Relaxed crystal structures

Zr6Fe23 (Fm-3m), relaxed in r2SCAN:
{"group": "Fm-3m", "cell": {"a": 11.742}, "sites": [["Zr", "24e", 0.2044, 0, 0], ["Fe", "4b", 0.5, 0.5, 0.5], ["Fe", "24d", 0, 0.25, 0.25], ["Fe", "32f", 0.3784, 0.3784, 0.3784], ["Fe", "32f", 0.1733, 0.1733, 0.1733]]}

Zr5Fe24 (I-43m), relaxed in r2SCAN:
{"group": "I-43m", "cell": {"a": 9.237}, "sites": [["Zr", "2a", 0, 0, 0], ["Zr", "8c", 0.3082, 0.3082, 0.3082], ["Fe", "24g", 0.3616, 0.3616, 0.0294], ["Fe", "24g", 0.0922, 0.0922, 0.2833]]}

Hf6Fe23 (Fm-3m), relaxed in r2SCAN:
{"group": "Fm-3m", "cell": {"a": 11.645}, "sites": [["Hf", "24e", 0.203, 0, 0], ["Fe", "4b", 0.5, 0.5, 0.5], ["Fe", "24d", 0, 0.25, 0.25], ["Fe", "32f", 0.3788, 0.3788, 0.3788], ["Fe", "32f", 0.1724, 0.1724, 0.1724]]}

Zr7Fe22 (Fm-3m), relaxed in r2SCAN:
{"group": "Fm-3m", "cell": {"a": 11.841}, "sites": [["Zr", "24e", 0.2059, 0, 0], ["Zr", "4b", 0.5, 0.5, 0.5], ["Fe", "24d", 0, 0.25, 0.25], ["Fe", "32f", 0.3742, 0.3742, 0.3742], ["Fe", "32f", 0.1731, 0.1731, 0.1731]]}
